Relaxed structures: amorphous Si69Y19Al12 oxynitride with 18% N

A learned potential made each cell by melting and quenching, and DFT then relaxed it at 0 K.

A cell of the glass, with its volume free (Al4N11O50Si25Y7), relaxed in r2SCAN+rVV10:
97
Lattice="10.8013 0 0 0 10.8013 0 0 0 10.8013" pbc="T T T"
O 9.99 0.464 0.117
O 5.456 2.442 0.333
O 4.262 4.857 0.252
O 9.744 6.264 0.348
O 2.788 9.104 0.33
O 10.346 3.046 0.394
Si 9.248 1.839 0.647
Y 6.387 4.527 0.805
O 7.395 9.337 0.916
Si 5.766 9.793 0.927
O 5.036 8.403 1.336
Si 3.43 8.372 1.625
Al 3.355 5.32 1.688
O 2.794 6.948 1.706
Si 5.159 1.881 1.814
Y 10.559 5.093 1.905
Y 9.341 9.481 1.913
N 5.136 0.162 2.025
O 3.624 2.442 2.044
O 8.279 4.011 1.969
N 8.826 1.371 2.21
N 1.937 4.559 2.551
O 4.943 5.227 2.677
O 10.265 7.555 2.666
O 6.3 2.538 2.788
O 1.171 1.91 2.93
Si 7.971 2.706 2.948
Si 2.356 3.004 3.038
N 3.258 9.173 3.167
Si 4.399 10.418 3.511
O 7.898 9.296 3.642
O 5.979 7.326 3.756
O 10.455 9.753 3.959
Y 10.368 1.316 4.109
Si 5.097 5.999 4.083
O 10.502 4.841 4.171
Si 10.641 8.052 4.168
O 3.754 0.796 4.388
O 3.588 6.648 4.439
Si 6.597 8.65 4.386
N 8.665 2.892 4.471
O 1.381 7.587 4.455
Si 2.9 8.133 4.473
O 5.505 9.807 4.513
O 7.986 5.664 4.558
N 2.875 3.257 4.665
Si 9.05 4.477 4.868
Y 1.725 5.194 4.969
Si 3.901 2.146 5.281
Al 8.838 9.345 5.253
O 5.383 5.228 5.433
N 9.73 7.787 5.53
O 5.493 2.451 5.677
O 7.273 8.364 5.84
O 8.903 0.155 5.868
Al 8.261 6.732 5.94
O 3.211 8.818 5.908
O 0.241 1.606 6.311
O 9.266 4.863 6.491
Si 9.681 1.029 6.972
O 3.618 1.864 6.958
O 0.969 5.51 6.988
Al 5.421 5.583 7.117
Si 5.21 2.498 7.286
O 7.125 6.128 7.311
Si 3.919 8.512 7.366
O 4.494 7.033 7.474
O 4.853 9.824 7.632
Si 10.346 5.266 7.669
O 8.655 1.972 7.791
O 5.014 3.992 7.915
Y 1.866 0.689 7.984
O 10.376 0.019 8.08
N 6.044 1.425 8.329
O 2.7 8.795 8.429
N 9.468 6.544 8.507
O 10.387 4.039 8.742
Si 7.753 6.399 8.818
Si 5.044 0.077 8.89
Si 7.641 1.419 8.936
O 7.175 7.881 9.236
O 8.174 10.632 9.161
O 3.647 0.762 9.344
O 1.383 2.209 9.33
Si 10.128 10.266 9.623
O 0.991 10.078 9.72
O 7.166 5.314 9.816
Si 1.906 8.748 9.838
Si 0.522 3.47 9.911
O 0.947 7.467 9.889
Si 10.12 7.239 9.962
Si 7.561 9.26 9.984
N 5.896 10.074 10.086
Y 3.472 3.102 10.172
N 9.415 8.827 10.197
O 8.027 2.124 10.354
O 1.65 4.404 10.53

A cell of the glass, with its volume free (Al4N11O50Si25Y7), relaxed in r2SCAN+rVV10:
97
Lattice="10.6855 0 0 0 10.6855 0 0 0 10.6855" pbc="T T T"
N 5.12 3.354 0.043
Si 6.627 2.58 0.095
O 10.232 8.939 0.089
O 6.424 9.147 0.228
Si 6.483 7.444 0.296
Y 3.918 10.578 0.29
N 2.576 1.844 0.36
O 6.175 0.93 0.452
N 8.012 6.937 0.536
Si 7.331 10.461 0.503
Y 9.117 4.957 0.84
Si 3.708 3.088 0.94
O 2.818 4.435 1.079
O 10.436 0.844 1.219
O 7.795 2.95 1.239
Si 1.41 1.146 1.434
O 5.359 6.97 1.402
Si 3.899 7.667 1.407
O 1.916 10.274 1.412
O 8.131 10.466 1.923
N 2.554 6.932 1.95
Si 2.066 5.34 2.223
N 0.342 5.421 2.198
Y 0.815 8.329 2.226
O 4.171 9.14 2.163
O 4.321 2.524 2.383
O 1.323 2.254 2.587
Y 8.725 1.764 2.997
O 6.104 4.442 3.07
O 8.602 5.191 3.085
O 9.391 8.366 3.428
Al 8.015 9.448 3.386
Si 5.438 3.009 3.462
O 6.341 9.483 3.489
O 2.615 4.71 3.662
Si 10.231 5.185 3.699
Si 4.766 9.503 3.662
O 6.65 1.969 3.778
Si 7.192 5.267 3.938
O 1.871 8.945 3.938
O 4.265 0.267 4.13
O 10.387 3.546 4.113
Si 0.811 2.268 4.151
N 10.558 0.926 4.303
O 6.549 6.719 4.251
O 8.373 10.605 4.685
O 4.556 8.426 4.845
O 4.633 3.275 4.868
Si 3.058 3.809 4.945
N 10.407 6.289 4.9
Si 9.709 7.743 4.972
N 2.21 2.339 5.063
O 7.658 4.584 5.301
Al 3.165 0.828 5.38
Si 5.485 7.202 5.403
Si 9.87 0.003 5.491
Si 1.717 8.848 5.52
O 10.662 9.064 5.589
O 4.352 6.109 5.675
Y 6.48 0.879 5.834
O 8.411 8.101 5.842
O 2.048 7.419 6.189
N 2.603 4.583 6.387
N 2.399 10.123 6.359
O 7.772 2.42 6.666
Si 3.04 6.231 6.678
O 4.414 0.829 6.765
Si 7.615 4.035 6.82
O 6.219 7.516 6.803
O 9.665 0.352 6.997
O 6.952 9.99 7.095
Si 7.502 8.496 7.157
O 6.291 4.54 7.506
O 8.999 4.484 7.615
Si 3.553 10.342 7.571
Si 1.794 3.797 7.651
O 0.881 2.445 7.794
O 0.867 5.036 8.12
O 4.385 9.089 8.2
N 3.483 6.441 8.29
Y 9.232 1.916 8.397
O 8.303 8.184 8.506
O 2.922 3.273 8.736
Si 10.104 4.879 8.764
O 3.029 0.358 8.947
Y 4.77 4.595 8.878
Si 4.255 7.688 9.029
Al 1.89 1.728 9.206
O 7.34 2.558 9.363
O 0.372 0.656 9.506
O 5.681 7.026 9.573
O 9.949 6.206 9.657
O 9.968 3.679 9.855
Al 9.102 7.694 9.949
O 8.558 0.126 10.135
O 3.666 8.295 10.522
Si 10.152 10.562 10.571

A cell of the glass, with its volume free (Al5N12O52Si26Y7), relaxed in r2SCAN+rVV10:
102
Lattice="10.9429 0 0 0 10.9429 0 0 0 10.9429" pbc="T T T"
Y 5.694 4.015 0.194
O 5.131 1.699 0.406
O 8.465 5.073 0.416
Y 10.28 8.521 0.387
N 1.841 10.564 0.648
O 8.932 1.227 0.688
O 7.328 10.138 0.708
Si 8.57 2.806 0.77
Si 1.813 1.287 0.927
O 3.797 4.021 1.07
O 3.461 8.602 1.214
O 6.223 6.094 1.328
O 9.896 3.441 1.487
Si 2.246 7.465 1.53
O 8.581 7.466 1.533
Si 7.791 5.954 1.612
Y 5.784 8.701 1.637
Si 8.447 10.922 1.604
O 7.342 3.076 1.835
Si 4.703 1.298 1.915
O 9.673 9.953 1.883
O 0.608 1.544 2.002
O 3.056 1.461 2.112
O 2.886 6.166 2.089
O 1.356 4.107 2.248
O 4.866 10.647 2.163
Si 2.917 4.553 2.258
Si 0.172 3.035 2.458
O 1.085 8.041 2.504
O 7.757 0.691 2.989
Y 2.657 10.215 2.977
N 5.42 2.197 3.251
Si 7.149 2.228 3.257
N 8.095 5.893 3.311
Si 8.393 7.595 3.258
O 7.163 8.633 3.388
O 3.597 4.263 3.684
O 3.842 8.671 3.865
O 10.734 2.991 4.033
O 9.598 8.167 4.113
Al 0.387 8.086 4.156
O 8.003 3.084 4.298
Si 4.609 3.222 4.376
O 0.904 9.733 4.474
Al 7.631 4.768 4.663
O 3.558 10.926 4.989
O 5.826 4.109 5.087
Y 7.528 10.19 5.137
O 9.875 0.586 5.19
Si 10.719 2.044 5.333
Si 4.172 9.342 5.315
O 3.728 2.511 5.512
O 0.795 7.082 5.465
N 1.243 1.177 5.619
Si 0.312 10.674 5.641
O 5.699 9.357 5.703
O 6.702 1.057 5.881
Si 2.931 1.175 5.97
N 7.49 5.484 6.366
O 3.168 8.886 6.473
O 10.215 2.819 6.651
Si 6.115 4.464 6.75
Si 0.215 6.814 6.934
O 10.908 9.832 6.99
O 4.711 5.113 7.138
O 10.939 5.224 7.077
N 9.541 7.467 7.213
O 8.227 9.773 7.202
Si 6.712 1.461 7.418
O 3.119 0.923 7.513
Si 8.051 6.599 7.522
N 6.655 3.159 7.687
Si 9.604 9.109 7.711
Si 10.834 3.799 7.802
O 6.767 7.581 8.017
Al 2.856 8.353 8.028
O 1.4 3.381 8.215
N 1.3 7.358 8.172
O 8.136 1.206 8.306
O 5.772 0.506 8.42
O 4.085 7.216 8.626
Al 8.199 2.917 8.737
Al 4.043 5.313 8.713
O 8.215 5.897 8.991
N 9.764 3.808 9.112
O 3.886 3.544 9.233
Si 5.657 7.278 9.192
Y 7.341 10.157 9.331
Y 3.882 1.025 9.413
O 9.534 9.291 9.362
O 3.149 9.599 9.366
Si 2.266 3.536 9.592
O 2.275 5.289 9.704
O 5.532 5.707 9.689
Si 1.15 6.603 9.688
Si 9.371 5.272 9.938
N 10.6 6.301 10.337
O 5.885 8.465 10.259
O 7.631 2.987 10.385
N 1.999 2.228 10.543
Si 2.546 9.297 10.828
N 1.663 7.788 10.865

A cell of the glass, with its volume free (Al4N11O52Si26Y7), relaxed in r2SCAN+rVV10:
100
Lattice="10.8942 0 0 0 10.8942 0 0 0 10.8942" pbc="T T T"
Si 0.92 2.783 0.041
O 9.705 10.788 0.163
O 6.313 3.855 0.286
Si 6.811 5.367 0.307
O 4.007 8.916 0.357
O 1.093 4.283 0.541
O 3.814 4.382 0.506
O 10.237 8.32 0.579
Al 4.79 2.91 0.698
Y 1.775 9.049 0.706
O 1.398 1.719 1.154
O 1.75 6.977 1.214
O 7.891 1.47 1.344
O 9.85 5.561 1.32
Si 9.7 9.657 1.294
O 5.935 8.135 1.446
N 7.246 5.946 1.855
O 2.972 10.658 1.893
Al 4.547 9.796 2.049
Y 2.379 5.152 2.071
Si 2.519 1.297 2.234
N 3.836 2.355 2.281
O 0.193 9.924 2.298
Si 8.879 6.04 2.445
N 8.314 9.825 2.354
Si 7.416 0.45 2.517
N 5.697 0.328 2.585
Si 6.126 6.966 2.618
O 9.214 7.502 3.149
O 4.009 8.532 3.149
N 4.844 6 3.293
Si 4.984 1.736 3.445
O 5.855 3.188 3.577
Si 8.169 8.673 3.637
N 1.627 1.116 3.696
O 8.979 5.039 3.701
Si 0.642 10.532 3.746
O 2.249 6.518 3.812
O 6.742 7.887 3.783
Si 3.723 7.195 3.979
O 7.763 0.915 4.086
O 10.738 3.302 4.234
Si 5.17 4.529 4.267
N 10.309 0.496 4.568
Si 0.437 1.879 4.692
O 1.52 9.548 4.661
O 4.391 1.311 4.903
Si 9.827 4.454 4.906
O 3.856 4.147 5.078
Si 8.753 0.181 5.159
N 8.404 9.371 5.199
O 6.216 4.948 5.479
Y 1.259 7.503 5.563
O 3.751 7.518 5.56
O 8.258 6.7 5.748
O 10.78 5.48 5.761
Y 2.68 0.42 5.929
O 8.671 4.039 5.972
O 1.064 1.965 6.166
Si 7.61 5.276 6.192
Si 8.826 8.135 6.38
O 10.396 8.175 6.467
O 8.707 0.877 6.662
Y 4.675 3.211 6.962
Al 4.213 8.3 7.023
O 5.756 8.978 7.05
O 2.843 9.445 7.235
O 6.466 2.17 7.348
Si 0.193 5.405 7.444
N 1.584 6.309 7.466
O 3.473 1.515 7.776
O 7.362 5.399 7.784
Si 7.567 1.176 7.87
O 0.123 3.91 7.923
O 0.766 10.786 7.892
N 8.113 8.058 7.994
Y 10.699 1.845 8.131
Si 6.776 9.082 8.278
O 3.964 7.357 8.449
O 7.094 10.638 8.437
O 9.892 6.106 8.483
Si 1.819 9.779 8.546
Si 8.282 6.453 8.624
O 4.5 4.421 8.742
Si 2.382 7.052 8.715
O 8.519 1.697 9.083
Si 3.135 1.377 9.363
N 1.516 8.351 9.396
O 1.783 2.336 9.582
O 6.208 8.61 9.73
O 2.635 10.727 9.665
O 2.573 5.932 9.908
Si 4.008 5.197 10.008
O 7.85 6.068 10.154
O 4.321 1.787 10.35
O 10.307 2.481 10.505
O 5.274 6.294 10.673
Y 0.139 6.386 10.726
Al 8.926 1.43 10.823
Si 5.262 8.015 10.839

A cell of the glass, with its volume free (Al5N12O52Si26Y7), relaxed in r2SCAN+rVV10:
102
Lattice="10.9583 0 0 0 10.9583 0 0 0 10.9583" pbc="T T T"
Y 10.693 8.053 0.171
O 0.538 5.707 0.38
N 4.557 5.627 0.533
O 8.024 9.053 0.464
Si 4.11 3.999 0.684
Si 10.363 4.656 1.047
Si 6.682 9.902 0.996
Al 0.865 0.174 1.331
O 5.097 2.945 1.422
O 2.663 4.025 1.391
O 6.778 0.361 1.846
O 0.177 3.531 1.879
O 1.852 1.544 1.976
Al 6.494 2.122 2.008
O 7.868 3.167 1.962
O 0.675 7.895 1.981
O 2.182 10.089 2.024
O 9.38 5.4 2.088
O 5.936 8.911 2.051
Si 1.688 3.105 2.254
Y 5.072 6.716 2.489
Si 8.044 4.617 2.645
N 10.691 0.035 2.726
O 6.86 5.632 2.701
Si 1.891 8.635 2.706
O 3.264 7.805 2.815
O 4.318 0.787 3.743
O 2.011 3.376 3.824
Y 5.913 9.977 3.9
Si 9.67 0.098 3.984
Y 1.828 0.252 4.003
O 6.466 2.237 3.977
O 3.779 5.515 4.024
O 8.279 10.07 4.239
O 9.038 1.592 4.26
O 8.356 4.194 4.269
O 1.732 9.015 4.311
O 5.644 7.525 4.562
Si 4.981 1.855 4.732
Si 7.966 2.657 4.724
Si 3.048 4.281 4.738
O 9.716 7.759 4.985
Y 3.255 7.537 5.136
O 4.194 3.169 5.16
O 10.814 10.823 5.322
O 4.362 9.577 5.424
Al 8.628 8.928 5.601
Y 9.119 6.024 5.822
O 2.246 4.916 5.991
N 5.457 0.944 6.129
Si 6.054 7.015 6.059
O 2.721 0.367 6.314
O 6.307 5.376 6.348
O 7.506 7.701 6.311
O 1.136 2.534 6.439
N 7.69 2.615 6.405
O 10.009 4.034 6.429
Si 4.258 10.706 6.546
Al 0.827 4.291 6.909
O 0.15 6.188 6.946
N 8.906 10.256 6.884
Si 10.596 10.329 6.895
O 4.817 7.4 6.983
O 2.335 7.846 7.102
Si 1.788 1.379 7.293
Si 6.483 1.74 7.27
Si 8.895 3.366 7.403
O 10.93 8.809 7.421
Si 0.853 7.481 7.625
Si 6.293 4.599 7.832
N 0.614 0.309 8.009
O 4.598 10.182 8.044
N 5.593 2.997 8.072
O 2.919 2.03 8.225
N 8.015 4.645 8.235
O 7.072 0.671 8.337
O 9.58 2.364 8.42
Si 8.196 10.436 8.376
N 0.892 4.218 8.833
O 5.391 5.556 8.836
Y 3.689 7.643 8.827
O 7.525 9.03 8.831
Si 4.23 2.462 9.047
N 1.202 7.145 9.303
O 9.357 10.751 9.491
Si 10.924 0.228 9.616
Al 10.651 3.023 9.622
Si 0.905 5.572 9.74
Si 4.577 10.461 9.71
O 4.526 1.104 9.879
Si 8.488 5.196 9.872
N 8.889 6.866 10.028
O 3.822 3.574 10.096
Si 7.69 8.049 10.108
O 3.493 9.354 10.089
O 6.171 7.427 10.346
O 0.282 1.59 10.448
Si 5.789 5.827 10.43
N 9.605 4.147 10.598
O 5.91 10.165 10.577
O 7.094 4.937 10.706
O 0.517 10.138 10.768

A cell of the glass, with its volume free (Al4N11O52Si26Y7), relaxed in r2SCAN+rVV10:
100
Lattice="10.9745 0 0 0 10.9745 0 0 0 10.9745" pbc="T T T"
O 7.984 8.703 0.238
Si 10.334 2.2 0.255
Al 2.215 3.244 0.257
O 0.436 3.434 0.282
O 7.768 5.888 0.338
N 3.984 9.171 0.494
Si 4.322 7.483 0.735
Al 7.741 10.352 0.723
O 6.079 10.947 0.812
N 1.136 9.509 0.887
O 10.584 6.259 0.996
Y 9.979 8.416 1.03
O 5.771 7.263 1.401
Si 2.584 9.096 1.582
Si 7.078 6.345 1.728
O 9.919 2.049 1.817
O 7.019 2.664 1.76
O 2.998 2.759 1.767
N 2.98 7.402 1.826
O 9.052 10.543 1.935
O 3.853 5.073 2.639
O 6.623 5.12 2.643
Si 10.845 6.038 2.563
O 8.003 7.329 2.697
Si 9.853 0.76 2.784
O 0.529 0.45 2.894
O 1.31 5.447 2.935
Si 3.677 3.489 3.034
Si 2.785 6.217 3.037
O 10.852 7.653 3.047
Si 6.729 3.55 3.057
O 2.663 9.845 3.106
O 9.664 5.286 3.321
N 5.198 3.03 3.715
Si 1.438 10.564 3.897
N 9.557 1.225 4.334
O 2.665 3.433 4.325
N 7.917 3.53 4.315
Si 7.72 7.618 4.323
Si 10.574 8.246 4.547
Y 0.561 2.66 4.611
O 2.933 6.709 4.578
O 6.302 8.302 4.569
O 9.021 8.581 4.7
O 0.552 9.511 4.741
Si 8.911 4.847 4.752
O 1.806 0.656 5.12
Si 8.358 2.062 5.114
O 4.265 0.968 5.242
Si 5.292 2.228 5.213
N 7.895 6.178 5.29
N 6.76 1.492 5.495
O 0.157 7.108 5.536
N 10.171 4.211 5.655
O 5.127 5.841 5.68
Y 4.534 7.957 5.697
Y 3.177 4.699 6.132
Si 3.083 0.508 6.184
Si 6.574 6.016 6.436
O 4.876 3.201 6.535
O 3.118 9.891 6.539
O 1.318 3.159 6.598
O 8.748 1.922 6.775
Si 1.066 7.068 6.861
Si 7.232 1.426 7.122
Si 0.102 4.161 7.071
O 1.157 5.526 7.229
O 2.587 7.597 7.163
O 6.261 7.322 7.379
O 6.831 4.771 7.459
O 3.102 1.257 7.602
O 6.887 10.913 7.621
O 0.393 8.314 7.757
Al 2.075 9.211 7.834
Si 5.622 3.806 8.079
O 4.128 4.915 8.147
O 6.51 2.346 8.255
O 8.287 8.981 8.411
O 10.42 4.103 8.494
Al 9.862 8.348 8.737
Si 7.347 10.161 8.94
Si 2.931 0.829 9.176
N 1.91 10.407 9.186
O 9.318 6.802 9.253
Y 7.099 7.24 9.583
O 5.994 9.4 9.606
O 4.417 0.449 9.811
N 5.559 4.003 9.839
Si 4.215 5.037 9.824
O 2.413 2.03 10.033
O 10.453 9.372 9.988
O 7.921 0.209 10.07
Y 9.767 4.933 10.317
O 4.535 6.647 10.276
O 8.996 2.808 10.53
Si 0.73 10.337 10.454
O 2.869 4.728 10.616
O 10.966 0.814 10.684
Y 6.817 2.311 10.682
Si 5.047 10.244 10.733
